Relaxed surfaces of Nb3Ir (Pm-3n)

Miller indices refer to the conventional cell with roughly a = 5.2 Å. A slab's termination, or an adsorbate's site, needn't be the most stable one. Unless it was free, the lattice is the bulk crystal's, which may come from another functional.

A (100) slab (6 Ir and 18 Nb atoms), relaxed in r2SCAN with the first 8 atoms held:
24
Lattice="5.149 0 0 0 5.149 0 0 0 28.9398" pbc="T T F"
Nb 1.287 0 12.539
Nb 3.862 0 12.539
Ir 2.575 2.575 12.539
Nb 0 2.575 13.826
Ir 0 0 15.114
Nb 2.575 1.287 15.114
Nb 2.575 3.862 15.114
Nb 0 2.575 16.401
Nb 1.324 0 7.506
Nb 3.825 0 7.506
Ir 2.575 2.575 7.655
Nb 0 2.575 8.497
Ir 0 0 9.945
Nb 2.575 1.282 10.023
Nb 2.575 3.867 10.023
Nb 0 2.575 11.232
Nb 1.292 0 17.693
Nb 3.857 0 17.693
Ir 2.575 2.575 17.664
Nb 0 2.575 18.985
Nb 2.575 1.302 20.209
Nb 2.575 3.847 20.209
Ir 0 0 20.275
Nb 0 2.575 21.419

A (100) slab (12 Ir and 36 Nb atoms), relaxed in r2SCAN with the first 18 atoms held:
48
Lattice="5.149 0 0 0 10.298 0 0 0 30.2271" pbc="T T F"
Nb 2.575 0 12.539
Nb 2.575 5.149 12.539
Ir 0 0 13.826
Nb 1.287 2.575 13.826
Nb 3.862 2.575 13.826
Ir 0 5.149 13.826
Nb 1.287 7.724 13.826
Nb 3.862 7.724 13.826
Nb 2.575 0 15.114
Nb 2.575 5.149 15.114
Nb 0 1.287 16.401
Ir 2.575 2.575 16.401
Nb 0 3.862 16.401
Nb 0 6.436 16.401
Ir 2.575 7.724 16.401
Nb 0 9.011 16.401
Nb 2.575 0 17.688
Nb 2.575 5.149 17.688
Nb 2.575 0 7.518
Ir 0 0 8.664
Nb 1.286 2.523 8.764
Nb 3.863 2.523 8.764
Nb 1.286 7.775 8.764
Nb 3.863 7.775 8.764
Ir 0 5.149 8.918
Nb 2.575 5.149 9.782
Nb 2.575 0 9.98
Nb 0 1.295 11.276
Ir 2.575 2.578 11.267
Nb 0 3.86 11.27
Nb 0 6.438 11.27
Ir 2.575 7.72 11.267
Nb 0 9.003 11.276
Nb 1.282 2.536 18.946
Nb 3.867 2.536 18.946
Nb 1.282 7.762 18.946
Nb 3.867 7.762 18.946
Ir 0 0 18.988
Ir 0 5.149 18.97
Nb 2.575 5.149 20.225
Nb 2.575 0 20.488
Nb 0 1.33 21.441
Ir 2.575 2.669 21.379
Ir 2.575 7.629 21.379
Nb 0 8.968 21.441
Nb 0 3.884 21.497
Nb 0 6.414 21.497
Nb 2.575 5.149 22.663

A (210) slab (20 Ir and 60 Nb atoms), relaxed in r2SCAN:
80
Lattice="5.149 0 0 0 23.0271 0 0 0 26.2936" pbc="T T F"
Ir 0 22.934 7.755
Nb 0 4.696 8.125
Nb 0 16.185 8.139
Nb 2.575 0.713 8.407
Nb 2.575 12.094 8.54
Nb 2.575 6.324 8.576
Nb 2.575 17.811 8.597
Ir 2.575 3.511 8.66
Nb 1.324 9.222 8.697
Nb 3.825 9.222 8.697
Ir 2.575 14.987 8.692
Nb 1.301 20.72 8.71
Nb 3.848 20.72 8.71
Nb 0 2.399 9.118
Nb 0 13.924 9.114
Ir 0 6.91 9.559
Ir 0 18.398 9.584
Nb 0 11.532 10.122
Nb 0 0.055 10.27
Nb 2.575 1.67 10.814
Nb 2.575 13.166 10.819
Nb 1.287 4.623 10.871
Nb 3.862 4.623 10.871
Nb 2.575 7.435 10.874
Ir 2.575 10.359 10.878
Nb 1.287 16.131 10.886
Nb 3.862 16.131 10.886
Nb 2.575 18.973 10.859
Ir 2.575 21.907 10.881
Nb 0 9.222 11.423
Nb 0 20.745 11.467
Ir 0 13.802 11.941
Ir 0 2.32 11.973
Nb 0 6.91 12.558
Nb 0 18.42 12.563
Nb 2.575 2.875 13.121
Ir 2.575 5.757 13.147
Nb 1.28 11.506 13.114
Nb 3.87 11.506 13.114
Nb 2.575 14.39 13.117
Ir 2.575 17.27 13.147
Nb 1.28 0.007 13.18
Nb 3.87 0.007 13.18
Nb 2.575 8.638 13.172
Nb 2.575 20.151 13.177
Nb 0 4.604 13.736
Nb 0 16.121 13.731
Ir 0 9.193 14.32
Ir 0 20.738 14.353
Nb 0 13.795 14.827
Nb 0 2.292 14.87
Ir 2.575 1.155 15.416
Nb 2.575 4.078 15.419
Nb 1.287 6.891 15.423
Nb 3.862 6.891 15.423
Ir 2.575 12.634 15.413
Nb 2.575 15.567 15.434
Nb 1.287 18.41 15.408
Nb 3.862 18.41 15.408
Nb 2.575 9.843 15.479
Nb 2.575 21.374 15.475
Nb 0 11.459 16.023
Nb 0 23.009 16.172
Ir 0 4.603 16.735
Ir 0 16.143 16.709
Nb 0 9.115 17.175
Nb 0 20.617 17.18
Nb 1.324 2.291 17.597
Nb 3.825 2.291 17.597
Ir 2.575 8.003 17.634
Nb 1.301 13.821 17.584
Nb 3.848 13.821 17.584
Ir 2.575 19.553 17.602
Nb 2.575 5.189 17.717
Nb 2.575 16.729 17.696
Nb 2.575 22.447 17.754
Nb 2.575 10.8 17.886
Nb 0 6.817 18.168
Nb 0 18.356 18.155
Ir 0 11.607 18.538

A (110) slab (12 Ir and 36 Nb atoms), relaxed in r2SCAN:
48
Lattice="5.149 0 0 0 14.5636 0 0 0 25.7027" pbc="T T F"
Nb 1.286 12.722 7.642
Nb 3.863 12.722 7.642
Nb 0 0.879 8.32
Nb 2.575 2.6 8.411
Nb 2.575 10.015 8.355
Nb 0 8.339 8.46
Ir 2.575 0.074 9.12
Ir 0 10.833 9.15
Ir 0 3.404 9.289
Ir 2.575 7.521 9.346
Nb 2.575 4.532 10.03
Nb 0 6.416 10.052
Nb 2.575 11.799 10.184
Nb 0 13.656 10.165
Nb 1.286 1.794 11.056
Nb 3.863 1.794 11.056
Nb 1.289 9.131 11.131
Nb 3.861 9.131 11.131
Nb 0 4.591 11.847
Nb 2.575 6.348 11.886
Nb 2.575 13.641 11.947
Nb 0 11.83 11.98
Ir 2.575 3.642 12.757
Ir 0 0 12.851
Ir 0 7.282 12.851
Ir 2.575 10.921 12.946
Nb 0 2.734 13.723
Nb 2.575 0.923 13.755
Nb 2.575 8.216 13.816
Nb 0 9.973 13.856
Nb 1.289 5.432 14.571
Nb 3.861 5.432 14.571
Nb 1.286 12.77 14.646
Nb 3.863 12.77 14.646
Nb 0 0.907 15.538
Nb 2.575 2.765 15.518
Nb 0 8.148 15.651
Nb 2.575 10.032 15.673
Ir 2.575 7.043 16.357
Ir 0 11.16 16.414
Ir 0 3.73 16.552
Ir 2.575 14.49 16.582
Nb 0 6.224 17.243
Nb 2.575 4.549 17.348
Nb 2.575 11.964 17.292
Nb 0 13.685 17.382
Nb 1.286 1.842 18.061
Nb 3.863 1.842 18.061

A (111) slab (16 Ir and 48 Nb atoms), relaxed in r2SCAN:
64
Lattice="7.2818 0 0 0 12.6125 0 0 0 26.6712" pbc="T T F"
Ir 0.01 12.604 7.806
Nb 4.408 0.301 8.22
Nb 1.69 2.313 8.222
Nb 1.179 9.969 8.2
Nb 4.736 3.437 8.301
Nb 0.623 6.809 8.28
Nb 5.603 8.755 8.276
Ir 7.273 4.233 8.982
Ir 3.653 10.486 9.013
Nb 1.86 0.104 9.634
Nb 6.293 1.535 9.62
Nb 2.781 4.665 9.587
Nb 5.441 6.375 9.579
Nb 2.645 7.859 9.609
Nb 6.469 10.992 9.646
Ir 3.63 2.095 10.406
Ir 0.012 8.42 10.432
Nb 0.906 2.63 11.101
Nb 5.443 4.237 11.104
Nb 0.928 5.782 11.084
Nb 4.541 8.894 11.109
Nb 1.824 10.513 11.108
Nb 4.57 12.094 11.122
Ir 3.632 6.302 11.816
Ir 0.011 0.003 11.868
Nb 2.717 0.523 12.601
Nb 5.466 2.096 12.581
Nb 2.731 3.689 12.577
Nb 6.37 6.837 12.578
Nb 1.822 8.401 12.599
Nb 6.384 9.986 12.602
Ir 7.268 4.207 13.328
Ir 3.654 10.507 13.343
Nb 5.456 0.006 14.09
Nb 0.924 1.579 14.07
Nb 4.539 4.729 14.069
Nb 1.819 6.314 14.072
Nb 4.553 7.878 14.093
Nb 0.91 11.026 14.094
Ir 3.629 2.099 14.804
Ir 0.009 8.413 14.856
Nb 6.353 2.62 15.55
Nb 1.817 4.202 15.563
Nb 6.382 5.821 15.562
Nb 2.713 8.932 15.587
Nb 5.48 10.477 15.567
Nb 2.735 12.085 15.57
Ir 3.629 6.294 16.239
Ir 0.011 0.007 16.265
Nb 1.781 1.998 17.037
Nb 4.453 3.723 17.025
Nb 4.629 0.567 17.051
Nb 0.996 6.855 17.062
Nb 5.481 8.339 17.092
Nb 0.86 10.05 17.084
Ir 7.27 4.228 17.658
Ir 3.649 10.482 17.689
Nb 5.32 5.959 18.395
Nb 3.018 7.906 18.391
Nb 6.186 11.278 18.37
Nb 1.95 12.401 18.449
Nb 6.514 1.801 18.452
Nb 2.462 4.746 18.471
Ir 3.631 2.111 18.866

A (211) slab (10 Ir and 30 Nb atoms), relaxed in r2SCAN:
40
Lattice="7.2818 0 0 0 8.9184 0 0 0 24.2394" pbc="T T F"
Nb 1.056 2.329 7.599
Nb 6.225 6.789 7.599
Nb 5.383 3.553 7.902
Nb 1.899 8.012 7.902
Ir 3.574 1.455 8.168
Ir 3.708 5.914 8.168
Nb 6.483 0.795 8.44
Nb 0.799 5.254 8.44
Nb 2.698 3.781 9.467
Nb 4.584 8.241 9.467
Nb 1.792 0.654 10.012
Ir 0.007 2.968 10.047
Nb 5.49 5.113 10.012
Ir 7.274 7.427 10.047
Nb 4.552 2.26 10.565
Nb 2.73 6.72 10.565
Nb 6.371 0.743 11.582
Nb 0.91 5.202 11.582
Ir 3.641 0 12.12
Nb 1.825 2.23 12.12
Ir 3.641 4.459 12.12
Nb 5.457 6.689 12.12
Nb 6.371 3.716 12.658
Nb 0.91 8.175 12.658
Nb 4.552 2.199 13.674
Nb 2.73 6.658 13.674
Ir 0.007 1.491 14.192
Nb 1.792 3.805 14.227
Ir 7.274 5.95 14.192
Nb 5.49 8.264 14.227
Nb 2.698 0.678 14.772
Nb 4.584 5.137 14.772
Nb 6.483 3.664 15.799
Nb 0.799 8.123 15.799
Ir 3.574 3.004 16.072
Ir 3.708 7.463 16.072
Nb 5.383 0.906 16.337
Nb 1.899 5.365 16.337
Nb 1.056 2.13 16.641
Nb 6.225 6.589 16.641

A (310) slab (28 Ir and 84 Nb atoms), relaxed in r2SCAN:
112
Lattice="5.149 0 0 0 32.5653 0 0 0 26.1778" pbc="T T F"
Nb 1.337 30.155 7.685
Nb 3.812 30.155 7.685
Nb 2.575 0.365 7.883
Nb 2.575 16.601 7.926
Nb 0 4.461 7.979
Nb 0 20.825 7.991
Ir 2.575 3.19 8.379
Ir 2.575 19.606 8.386
Ir 0 11.195 8.455
Nb 2.575 6.006 8.632
Nb 0 18.435 8.615
Ir 0 27.788 8.559
Nb 0 2.098 8.664
Nb 2.575 22.405 8.66
Nb 1.3 8.87 9.091
Nb 3.849 8.87 9.091
Nb 2.575 11.904 9.2
Nb 1.285 25.286 9.169
Nb 3.864 25.286 9.169
Nb 0 15.993 9.382
Nb 2.575 28.023 9.364
Nb 0 32.191 9.399
Ir 0 6.466 9.688
Ir 2.575 14.637 9.695
Ir 0 22.84 9.738
Ir 2.575 30.928 10.008
Nb 0 13.483 10.113
Nb 2.575 17.528 10.191
Nb 2.575 1.13 10.29
Nb 0 29.748 10.397
Nb 1.287 4.052 10.698
Nb 3.862 4.052 10.698
Nb 1.287 20.406 10.688
Nb 3.862 20.406 10.688
Nb 2.575 6.864 11.019
Nb 0 11.019 10.969
Nb 2.575 23.209 11.045
Nb 0 27.302 11.193
Ir 2.575 9.764 11.4
Ir 0 17.953 11.4
Ir 0 1.633 11.48
Ir 2.575 26.069 11.561
Nb 2.575 12.576 11.726
Nb 0 8.546 11.827
Nb 0 24.861 11.946
Nb 2.575 28.899 11.998
Nb 1.281 15.455 12.157
Nb 3.868 15.455 12.157
Nb 1.283 31.757 12.362
Nb 3.866 31.757 12.362
Nb 2.575 2.046 12.721
Nb 0 6.095 12.651
Nb 2.575 18.338 12.65
Nb 0 22.391 12.685
Ir 0 13.022 12.962
Ir 2.575 4.885 13.089
Ir 2.575 21.167 13.089
Ir 0 29.313 13.215
Nb 0 3.674 13.527
Nb 2.575 7.724 13.457
Nb 0 19.944 13.493
Nb 2.575 23.997 13.528
Nb 1.283 10.577 13.816
Nb 3.866 10.577 13.816
Nb 1.281 26.88 14.02
Nb 3.868 26.88 14.02
Nb 2.575 13.436 14.179
Nb 0 17.474 14.232
Nb 0 1.224 14.351
Nb 2.575 29.759 14.452
Ir 2.575 16.266 14.617
Ir 0 8.137 14.698
Ir 2.575 0.006 14.778
Ir 0 24.382 14.778
Nb 0 15.033 14.984
Nb 2.575 19.125 15.133
Nb 2.575 2.905 15.159
Nb 0 31.315 15.209
Nb 1.287 5.718 15.479
Nb 3.862 5.718 15.479
Nb 1.287 21.929 15.49
Nb 3.862 21.929 15.49
Nb 0 12.587 15.781
Nb 2.575 8.639 15.888
Nb 2.575 24.807 15.987
Nb 0 28.852 16.065
Ir 2.575 11.406 16.17
Ir 0 19.495 16.44
Ir 0 3.303 16.49
Ir 2.575 27.697 16.483
Nb 0 10.143 16.778
Nb 2.575 14.312 16.814
Nb 0 26.341 16.796
Nb 1.285 17.049 17.009
Nb 3.864 17.049 17.009
Nb 2.575 30.431 16.978
Nb 1.3 0.899 17.087
Nb 3.849 0.899 17.087
Nb 2.575 3.763 17.546
Nb 0 7.672 17.514
Nb 2.575 19.93 17.518
Ir 0 14.547 17.619
Nb 0 23.899 17.563
Ir 0 31.14 17.723
Ir 2.575 6.58 17.799
Ir 2.575 22.729 17.791
Nb 0 5.309 18.199
Nb 0 21.51 18.187
Nb 2.575 9.405 18.295
Nb 2.575 25.734 18.252
Nb 1.337 12.179 18.493
Nb 3.812 12.179 18.493

A (321) slab (16 Ir and 48 Nb atoms), relaxed in r2SCAN:
64
Lattice="8.9184 0 0 2.9728 11.1232 0 0 0 25.101" pbc="T T F"
Nb 3.448 1.729 7.514
Nb 8.365 10.019 7.77
Nb 0.941 0.272 7.878
Nb 2.373 5.68 7.872
Ir 1.367 3.217 7.983
Nb 8.083 4.875 8.005
Ir 5.849 3.216 8.081
Nb 6.764 7.81 8.164
Nb 3.572 8.422 8.749
Nb 5.281 5.869 8.832
Nb 9.646 7.44 9.015
Ir 5.893 10.296 9.041
Nb 8.205 1.922 9.073
Ir 10.514 10.29 9.114
Nb 5.126 1.009 9.431
Nb 3.739 3.836 9.534
Nb 2.22 1.789 10.22
Nb 9.567 4.61 10.169
Nb 6.744 3.546 10.5
Ir 2.939 6.362 10.511
Ir 7.432 6.369 10.493
Nb 8.194 9.09 10.474
Nb 5.169 8.148 10.806
Nb 3.727 10.911 10.847
Nb 6.693 0.584 11.501
Nb 11.143 8.933 11.503
Nb 6.686 10.743 11.839
Ir 4.47 2.385 11.873
Ir 8.92 2.357 11.864
Nb 5.201 5.176 11.878
Nb 2.222 4.161 12.233
Nb 9.679 6.947 12.192
Nb 8.158 4.971 12.909
Nb 6.696 7.756 12.868
Nb 3.718 6.741 13.223
Ir 4.448 9.532 13.228
Ir 8.917 9.561 13.237
Nb 2.232 1.175 13.262
Nb 8.171 0.21 13.6
Nb 6.694 2.985 13.598
Nb 5.192 1.007 14.254
Nb 3.749 3.769 14.295
Nb 9.642 2.828 14.627
Ir 1.487 5.549 14.608
Ir 5.979 5.556 14.59
Nb 11.093 8.371 14.601
Nb 8.269 7.307 14.932
Nb 6.698 10.128 14.881
Nb 5.179 8.082 15.567
Nb 3.792 10.908 15.67
Ir 7.323 1.627 15.987
Nb 9.632 9.996 16.028
Ir 3.025 1.622 16.06
Nb 8.19 4.477 16.086
Nb 3.638 6.049 16.269
Nb 5.347 3.495 16.352
Nb 2.154 4.108 16.937
Ir 3.07 8.701 17.02
Nb 9.754 7.042 17.096
Ir 7.552 8.701 17.119
Nb 5.004 0.522 17.223
Nb 6.545 6.238 17.229
Nb 0.553 1.899 17.331
Nb 5.471 10.188 17.587

A (221) slab (24 Ir and 72 Nb atoms), relaxed in r2SCAN:
96
Lattice="11.5136 0 0 -4.6054 13.8163 0 0 0 25.078" pbc="T T F"
Nb 10.067 0.853 7.525
Nb 1.092 11.24 7.547
Ir 3.489 12.575 7.759
Nb -1.448 12.895 8.043
Nb 0.881 6.015 8.194
Nb 4.186 9.959 8.248
Nb 0.602 2.757 8.286
Nb -1.621 9.783 8.296
Nb 6.477 2.84 8.374
Ir 9.162 3.034 8.523
Ir 6.951 9.991 8.576
Nb 0.979 13.801 8.696
Nb 3.359 6.967 8.771
Nb 3.57 2.262 9.081
Nb 8.292 5.71 9.052
Nb 1.199 9.145 9.082
Nb 5.828 12.584 9.077
Ir 1.138 0.427 9.154
Ir -1.102 7.366 9.25
Nb 7.97 0.703 9.581
Nb 5.673 7.66 9.564
Nb -0.569 4.547 9.917
Ir 2.347 4.542 9.864
Nb 5.238 4.602 9.903
Nb -2.822 11.448 9.977
Nb 2.921 11.424 10.005
Ir -0.001 11.505 10.043
Nb 8.012 8.389 10.394
Nb 10.319 1.49 10.478
Nb 3.489 0.235 10.822
Nb 8.045 3.75 10.831
Nb 1.205 7.134 10.841
Ir 3.468 8.822 10.837
Nb 5.742 10.603 10.828
Ir 5.767 1.94 10.86
Nb 1.15 2.313 11.231
Nb -1.152 9.216 11.272
Nb 4.048 6.115 11.644
Nb -1.697 6.125 11.686
Ir 6.902 6.156 11.66
Nb -4.021 13.04 11.667
Nb 1.734 13.04 11.67
Ir 4.613 13.04 11.71
Nb 3.469 3.071 12.072
Nb 1.162 9.971 12.13
Nb 8.047 1.734 12.534
Ir -1.139 3.459 12.528
Nb 1.189 5.156 12.528
Nb 5.719 8.661 12.55
Nb -1.139 12.082 12.544
Ir 8.047 10.357 12.55
Nb 5.746 3.846 12.948
Nb 3.439 10.746 13.006
Ir 2.295 0.776 13.368
Nb 5.174 0.776 13.408
Nb 10.929 0.776 13.411
Ir 0.006 7.661 13.418
Nb 2.86 7.701 13.434
Nb 8.605 7.691 13.392
Nb 8.06 4.6 13.806
Nb 5.759 11.503 13.847
Nb 1.166 3.213 14.25
Ir 3.44 4.994 14.241
Nb 5.703 6.682 14.237
Nb -1.137 10.066 14.247
Ir 1.141 11.876 14.218
Nb 3.419 13.581 14.256
Nb -3.411 12.326 14.6
Nb -1.104 5.427 14.684
Ir 6.91 2.311 15.035
Nb 3.987 2.392 15.073
Nb 9.73 2.369 15.101
Nb 1.671 9.215 15.175
Ir 4.561 9.274 15.214
Nb 7.477 9.269 15.161
Nb 1.235 6.156 15.514
Nb -1.062 13.113 15.497
Ir 8.01 6.451 15.828
Ir 5.77 13.39 15.924
Nb 1.08 1.233 16.001
Nb 5.709 4.671 15.996
Nb -1.383 8.106 16.026
Nb 3.339 11.554 15.997
Nb 3.549 6.849 16.307
Nb 5.929 0.015 16.382
Ir -0.043 3.825 16.502
Ir -2.254 10.783 16.555
Nb 0.431 10.976 16.704
Nb 2.722 3.857 16.83
Nb 8.529 4.033 16.782
Nb 6.307 11.059 16.792
Nb 6.027 7.802 16.884
Nb 8.356 0.921 17.036
Ir 3.419 1.241 17.319
Nb 5.816 2.576 17.531
Nb -3.159 12.964 17.553
